Relaxed structures: P4/mmm TiAl(101) on P63/mmc La(0001)

7 cells of TiAl(101) on 8 of La(0001), with [12-1] along [11-20]; the film is strained by +1.0% and −0.5% in the plane and +0.0% along its normal. The learned potential PET-MAD placed the film on the substrate, for up to three pairs of terminations. DFT then relaxed up to 6 Å on each side of the interface, with the rest of the substrate held and the rest of the film rigid, and the same atoms of each slab alone.

The interface (35 Al, 32 La and 35 Ti atoms), relaxed in r2SCAN+rVV10:
102
Lattice="7.5005 0 0 0 12.9913 0 0 0 34.56" pbc="T T F"
La 0.004 2.159 6.922
La 3.754 2.159 6.922
La 1.879 5.407 6.922
La 5.63 5.407 6.922
La 0.004 8.655 6.922
La 3.754 8.655 6.922
La 1.879 11.903 6.922
La 5.63 11.903 6.922
La 1.887 3.236 9.691
La 5.638 3.236 9.691
La 0.012 6.484 9.691
La 3.762 6.484 9.691
La 1.887 9.732 9.691
La 5.638 9.732 9.691
La 0.012 12.98 9.691
La 3.762 12.98 9.691
La 5.652 0.95 12.738
La 1.865 0.985 12.746
La 3.74 4.212 12.692
La 1.783 7.477 12.734
La 3.725 10.686 12.724
La 0.014 4.226 12.767
La 5.563 7.457 12.754
La 0.041 10.717 12.756
La 3.901 0.214 15.566
La 5.54 3.469 15.622
La 3.563 6.688 15.607
La 5.805 10.072 15.627
La 0.071 0.227 15.705
La 1.863 3.471 15.659
La 7.32 6.705 15.73
La 2.108 10.054 15.675
Al 2.491 0.174 18.407
Al 4.707 2.042 18.384
Al 6.945 3.968 18.408
Al 1.549 5.779 18.364
Al 0.422 11.306 18.388
Ti 5.253 12.25 18.417
Ti 7.357 1.172 18.537
Ti 4.227 4.842 18.465
Ti 6.296 6.706 18.548
Al 3.66 7.685 18.496
Ti 0.981 8.557 18.459
Ti 3.146 10.441 18.522
Ti 2.077 2.966 18.574
Al 5.807 9.45 18.575
Ti 4.209 0.485 20.709
Ti 6.37 2.336 20.743
Ti 3.159 6.039 20.748
Al 0.501 6.966 20.741
Al 6.895 12.523 20.737
Al 1.542 1.392 20.764
Al 3.708 3.258 20.751
Ti 1.023 4.196 20.757
Al 5.844 5.108 20.754
Ti 5.304 7.896 20.792
Al 2.622 8.825 20.754
Ti 7.46 9.746 20.773
Al 4.771 10.692 20.769
Ti 2.078 11.604 20.764
Al 5.887 0.731 23.057
Ti 3.208 1.659 23.057
Al 0.529 2.587 23.057
Ti 5.351 3.515 23.057
Al 2.672 4.443 23.057
Ti 7.494 5.371 23.057
Al 4.815 6.299 23.057
Ti 2.137 7.227 23.057
Al 6.959 8.155 23.057
Ti 4.28 9.083 23.057
Al 1.601 10.011 23.057
Ti 6.423 10.939 23.057
Al 3.744 11.867 23.057
Ti 1.065 12.795 23.057
Ti 0.023 1.009 25.341
Ti 2.166 2.865 25.341
Ti 4.309 4.721 25.341
Ti 6.452 6.577 25.341
Ti 1.095 8.432 25.341
Ti 3.238 10.288 25.341
Ti 5.381 12.144 25.341
Al 2.702 0.079 25.366
Al 4.845 1.935 25.366
Al 6.988 3.791 25.366
Al 1.631 5.647 25.366
Al 3.774 7.503 25.366
Al 5.917 9.358 25.366
Al 0.559 11.214 25.366
Ti 4.34 0.359 27.614
Ti 6.483 2.215 27.614
Ti 1.125 4.071 27.614
Ti 3.268 5.926 27.614
Ti 5.411 7.782 27.614
Ti 0.054 9.638 27.614
Ti 2.197 11.494 27.614
Al 1.672 1.274 27.739
Al 3.815 3.129 27.739
Al 5.958 4.985 27.739
Al 0.6 6.841 27.739
Al 2.743 8.697 27.739
Al 4.886 10.553 27.739
Al 7.029 12.409 27.739

The strained slab of P4/mmm TiAl(101) alone (35 Al and 35 Ti atoms), relaxed in r2SCAN+rVV10:
70
Lattice="7.5005 0 0 0 12.9913 0 0 0 22.4" pbc="T T F"
Al 2.532 0.253 6.529
Al 4.675 2.109 6.529
Al 6.818 3.965 6.529
Al 1.46 5.821 6.529
Al 3.604 7.677 6.529
Al 5.746 9.533 6.529
Al 0.389 11.389 6.529
Ti 7.368 1.168 6.672
Ti 2.01 3.024 6.672
Ti 4.153 4.88 6.671
Ti 6.296 6.736 6.671
Ti 0.939 8.591 6.671
Ti 3.082 10.448 6.671
Ti 5.225 12.303 6.671
Ti 4.189 0.503 8.903
Al 1.516 1.426 8.889
Ti 6.332 2.359 8.903
Al 3.659 3.282 8.889
Ti 0.974 4.215 8.903
Al 5.802 5.138 8.889
Ti 3.117 6.071 8.903
Al 0.445 6.994 8.889
Ti 5.26 7.927 8.903
Al 2.588 8.85 8.889
Ti 7.403 9.783 8.903
Al 4.731 10.706 8.889
Ti 2.046 11.639 8.903
Al 6.874 12.562 8.889
Al 5.838 0.771 11.196
Ti 3.16 1.699 11.196
Al 0.481 2.627 11.196
Ti 5.303 3.555 11.196
Al 2.624 4.483 11.196
Ti 7.446 5.411 11.196
Al 4.767 6.339 11.196
Ti 2.088 7.267 11.196
Al 6.91 8.195 11.196
Ti 4.231 9.123 11.196
Al 1.552 10.051 11.196
Ti 6.374 10.979 11.196
Al 3.695 11.907 11.196
Ti 1.017 12.835 11.196
Al 2.654 0.119 13.505
Ti 7.475 1.049 13.479
Al 4.797 1.975 13.505
Ti 2.118 2.905 13.479
Al 6.94 3.831 13.505
Ti 4.261 4.761 13.479
Al 1.582 5.687 13.505
Ti 6.404 6.617 13.479
Al 3.725 7.543 13.505
Ti 1.046 8.473 13.479
Al 5.868 9.399 13.505
Ti 3.189 10.329 13.479
Al 0.511 11.254 13.505
Ti 5.332 12.184 13.479
Ti 4.291 0.399 15.752
Ti 6.434 2.255 15.752
Ti 1.077 4.111 15.752
Ti 3.22 5.967 15.752
Ti 5.363 7.822 15.752
Ti 0.005 9.678 15.752
Ti 2.148 11.534 15.752
Al 1.623 1.314 15.877
Al 3.766 3.169 15.877
Al 5.909 5.025 15.877
Al 0.552 6.881 15.877
Al 2.695 8.737 15.877
Al 4.838 10.593 15.877
Al 6.981 12.449 15.877
